Relaxed structures from a DFT study of WOCl4 adsorbed on W(110)

They can include metastable forms and reference structures, such as a clean host or a free molecule. Learned potentials proposed many of the starting structures, and made any amorphous part.

A slab (Cl4OW65), relaxed in rev-vdW-DF2 with the first 32 atoms held:
70
Lattice="10.9878 0 0 -3.6626 10.3594 0 0 0 25" pbc="T T F"
W 0 0 6
W 2.747 0 6
W 5.494 0 6
W 8.241 0 6
W -0.916 2.59 6
W 1.831 2.59 6
W 4.578 2.59 6
W 7.325 2.59 6
W -1.831 5.18 6
W 0.916 5.18 6
W 3.663 5.18 6
W 6.41 5.18 6
W -2.747 7.769 6
W 0 7.769 6
W 2.747 7.769 6
W 5.494 7.769 6
W 0.916 1.295 8.243
W 3.663 1.295 8.243
W 6.41 1.295 8.243
W 9.156 1.295 8.243
W 0 3.885 8.243
W 2.747 3.885 8.243
W 5.494 3.885 8.243
W 8.241 3.885 8.243
W -0.916 6.475 8.243
W 1.831 6.475 8.243
W 4.578 6.475 8.243
W 7.325 6.475 8.243
W -1.831 9.064 8.243
W 0.916 9.064 8.243
W 3.663 9.064 8.243
W 6.41 9.064 8.243
W 0.008 0 10.49
W 8.264 0.029 10.467
W -0.916 2.609 10.477
W 1.836 2.575 10.48
W 4.574 2.594 10.49
W 7.32 2.6 10.492
W 0.904 5.163 10.46
W 3.645 5.183 10.495
W 6.378 5.2 10.505
W 9.137 5.186 10.479
W -2.745 7.768 10.479
W 0.019 7.76 10.494
W 2.753 7.767 10.506
W 5.481 7.781 10.509
W -0.895 10.341 10.49
W 1.847 10.355 10.493
W 0.94 1.287 12.63
W 3.668 1.293 12.647
W 6.358 1.347 12.644
W 2.756 3.847 12.639
W -0.022 3.85 12.593
W -0.982 6.455 12.622
W 6.498 9.028 12.645
W -1.825 9.064 12.64
W 9.133 1.331 12.656
W 5.481 3.908 12.668
W 8.213 3.874 12.655
W 1.764 6.406 12.672
W 7.303 6.472 12.661
W 3.631 9.125 12.715
W 0.957 9.029 12.812
W 4.555 6.484 12.896
Cl 5.351 10.047 14.536
O 4.359 6.748 14.864
W 2.837 7.839 14.879
Cl 1.508 5.851 15.088
Cl 0.506 8.985 15.22
Cl 3.319 9.102 16.747

A slab (Cl4OW65), relaxed in rev-vdW-DF2 with the first 32 atoms held:
70
Lattice="10.9878 0 0 -3.6626 10.3594 0 0 0 25" pbc="T T F"
W 0 0 6
W 2.747 0 6
W 5.494 0 6
W 8.241 0 6
W -0.916 2.59 6
W 1.831 2.59 6
W 4.578 2.59 6
W 7.325 2.59 6
W -1.831 5.18 6
W 0.916 5.18 6
W 3.663 5.18 6
W 6.41 5.18 6
W -2.747 7.769 6
W 0 7.769 6
W 2.747 7.769 6
W 5.494 7.769 6
W 0.916 1.295 8.243
W 3.663 1.295 8.243
W 6.41 1.295 8.243
W 9.156 1.295 8.243
W 0 3.885 8.243
W 2.747 3.885 8.243
W 5.494 3.885 8.243
W 8.241 3.885 8.243
W -0.916 6.475 8.243
W 1.831 6.475 8.243
W 4.578 6.475 8.243
W 7.325 6.475 8.243
W -1.831 9.064 8.243
W 0.916 9.064 8.243
W 3.663 9.064 8.243
W 6.41 9.064 8.243
W 2.746 0.021 10.504
W 5.485 0.02 10.477
W -0.914 2.585 10.476
W 1.83 2.6 10.517
W 4.571 2.593 10.502
W 7.321 2.578 10.492
W 0.93 5.204 10.476
W 3.655 5.197 10.477
W 6.415 5.169 10.481
W 9.142 5.179 10.479
W -2.747 7.768 10.502
W -0.006 7.785 10.501
W 2.735 7.78 10.498
W 5.503 7.76 10.489
W -3.657 10.347 10.483
W 4.56 10.332 10.456
W 9.184 1.191 12.585
W 5.452 3.955 12.616
W 4.551 6.48 12.643
W 3.662 9.045 12.616
W 3.768 1.245 12.681
W 6.432 1.356 12.711
W -0.059 3.907 12.685
W 2.702 3.906 12.713
W 8.194 3.927 12.743
W 1.869 6.417 12.679
W 7.354 6.446 12.706
W -0.919 6.465 12.671
W -1.881 9.113 12.673
W 0.882 9.093 12.685
W 6.356 9.072 12.678
W 0.869 1.368 12.81
O 8.019 2.206 14.024
Cl 2.596 2.181 14.598
W 9.954 2.609 14.608
Cl 0.582 7.356 14.593
Cl 7.641 8.175 14.617
Cl -0.003 2.861 16.621

A slab (Cl4OW65), relaxed in rev-vdW-DF2 with the first 32 atoms held:
70
Lattice="10.9878 0 0 -3.6626 10.3594 0 0 0 25" pbc="T T F"
W 0 0 6
W 2.747 0 6
W 5.494 0 6
W 8.241 0 6
W -0.916 2.59 6
W 1.831 2.59 6
W 4.578 2.59 6
W 7.325 2.59 6
W -1.831 5.18 6
W 0.916 5.18 6
W 3.663 5.18 6
W 6.41 5.18 6
W -2.747 7.769 6
W 0 7.769 6
W 2.747 7.769 6
W 5.494 7.769 6
W 0.916 1.295 8.243
W 3.663 1.295 8.243
W 6.41 1.295 8.243
W 9.156 1.295 8.243
W 0 3.885 8.243
W 2.747 3.885 8.243
W 5.494 3.885 8.243
W 8.241 3.885 8.243
W -0.916 6.475 8.243
W 1.831 6.475 8.243
W 4.578 6.475 8.243
W 7.325 6.475 8.243
W -1.831 9.064 8.243
W 0.916 9.064 8.243
W 3.663 9.064 8.243
W 6.41 9.064 8.243
W -0.007 0.022 10.492
W 2.735 0.002 10.485
W -0.905 2.603 10.474
W 1.839 2.605 10.479
W 4.585 2.572 10.472
W 7.337 2.581 10.5
W -1.836 5.19 10.482
W 0.917 5.183 10.485
W 3.674 5.173 10.502
W 6.407 5.179 10.496
W -2.743 7.78 10.483
W -0.009 7.773 10.486
W 2.74 7.759 10.472
W 5.469 7.757 10.496
W 1.84 10.349 10.49
W 4.586 10.355 10.509
W 3.654 1.303 12.621
W 0.009 3.894 12.637
W 2.736 3.881 12.642
W 8.299 3.885 12.64
W 1.826 6.465 12.635
W 0.874 9.057 12.628
W 0.915 1.316 12.671
W 6.349 1.319 12.681
W 5.512 3.844 12.688
W -0.943 6.466 12.656
W 4.511 6.5 12.695
W 7.345 6.454 12.675
W -1.788 9.021 12.681
W 3.692 9.03 12.739
W 6.423 9.057 12.693
W 9.136 1.38 12.784
Cl 5.833 5.536 14.573
Cl -2.999 9.986 14.673
O 9.164 1.217 14.78
W 5.169 9.764 14.861
Cl 2.736 10.109 14.9
Cl 5.437 8.293 16.599

A slab (Cl4OW65), relaxed in rev-vdW-DF2 with the first 32 atoms held:
70
Lattice="10.9878 0 0 -3.6626 10.3594 0 0 0 25" pbc="T T F"
W 0 0 6
W 2.747 0 6
W 5.494 0 6
W 8.241 0 6
W -0.916 2.59 6
W 1.831 2.59 6
W 4.578 2.59 6
W 7.325 2.59 6
W -1.831 5.18 6
W 0.916 5.18 6
W 3.663 5.18 6
W 6.41 5.18 6
W -2.747 7.769 6
W 0 7.769 6
W 2.747 7.769 6
W 5.494 7.769 6
W 0.916 1.295 8.243
W 3.663 1.295 8.243
W 6.41 1.295 8.243
W 9.156 1.295 8.243
W 0 3.885 8.243
W 2.747 3.885 8.243
W 5.494 3.885 8.243
W 8.241 3.885 8.243
W -0.916 6.475 8.243
W 1.831 6.475 8.243
W 4.578 6.475 8.243
W 7.325 6.475 8.243
W -1.831 9.064 8.243
W 0.916 9.064 8.243
W 3.663 9.064 8.243
W 6.41 9.064 8.243
W 2.743 0.01 10.48
W 1.816 2.6 10.493
W 4.569 2.599 10.486
W 7.309 2.554 10.452
W 10.058 2.587 10.502
W -1.829 5.181 10.495
W 0.901 5.19 10.498
W 3.658 5.181 10.487
W 6.41 5.181 10.477
W -2.725 7.758 10.502
W 0.007 7.781 10.48
W 2.76 7.767 10.488
W 5.519 7.757 10.5
W 4.59 10.343 10.481
W 1.829 10.352 10.497
W 7.322 10.356 10.499
W 0.974 1.267 12.636
W 6.397 1.285 12.62
W 2.74 3.884 12.646
W 5.476 3.873 12.645
W 8.124 3.886 12.62
W 1.878 6.496 12.632
W 4.596 6.471 12.642
W -1.818 9.097 12.649
W 0.944 9.09 12.62
W 3.662 1.31 12.662
W 9.178 1.291 12.72
W -0.876 6.53 12.745
W 3.697 9.079 12.655
W 6.423 9.082 12.652
W 0.008 3.918 12.797
W 7.358 6.455 12.8
O 9.268 2.893 14.025
W 9.221 4.823 14.833
Cl 0.535 3.905 15.242
Cl 7.267 6.31 15.235
Cl -0.617 6.927 15.208
Cl 8.585 3.911 16.887

A slab (Cl4OW65), relaxed in rev-vdW-DF2 with the first 32 atoms held:
70
Lattice="10.9878 0 0 -3.6626 10.3594 0 0 0 25" pbc="T T F"
W 0 0 6
W 2.747 0 6
W 5.494 0 6
W 8.241 0 6
W -0.916 2.59 6
W 1.831 2.59 6
W 4.578 2.59 6
W 7.325 2.59 6
W -1.831 5.18 6
W 0.916 5.18 6
W 3.663 5.18 6
W 6.41 5.18 6
W -2.747 7.769 6
W 0 7.769 6
W 2.747 7.769 6
W 5.494 7.769 6
W 0.916 1.295 8.243
W 3.663 1.295 8.243
W 6.41 1.295 8.243
W 9.156 1.295 8.243
W 0 3.885 8.243
W 2.747 3.885 8.243
W 5.494 3.885 8.243
W 8.241 3.885 8.243
W -0.916 6.475 8.243
W 1.831 6.475 8.243
W 4.578 6.475 8.243
W 7.325 6.475 8.243
W -1.831 9.064 8.243
W 0.916 9.064 8.243
W 3.663 9.064 8.243
W 6.41 9.064 8.243
W 2.73 0.011 10.503
W 5.487 0.001 10.476
W 10.978 0.003 10.502
W 1.823 2.587 10.519
W 4.564 2.592 10.499
W 7.331 2.582 10.481
W 10.065 2.579 10.501
W -1.822 5.176 10.481
W 0.951 5.202 10.456
W 3.668 5.187 10.497
W 6.418 5.177 10.492
W -2.745 7.77 10.481
W 0.002 7.772 10.479
W 2.756 7.77 10.502
W 5.508 7.769 10.483
W 4.571 10.345 10.471
W 6.404 1.29 12.639
W 5.533 3.855 12.625
W -0.92 6.502 12.64
W 7.313 6.475 12.641
W 6.405 9.019 12.636
W -1.844 9.056 12.644
W 3.659 9.076 12.627
W 3.716 1.248 12.671
W 9.117 1.292 12.677
W 2.753 3.884 12.727
W -0.01 3.961 12.653
W 1.777 6.511 12.66
W 4.603 6.458 12.691
W 0.913 9.065 12.653
W 0.889 1.264 12.824
W 8.238 3.889 12.79
O 10.457 1.174 14.424
Cl 3.064 5.693 14.613
Cl 2.594 2.09 14.664
W -0.969 2.98 14.741
Cl 8.008 4.182 15.292
Cl 0.091 3.844 16.604
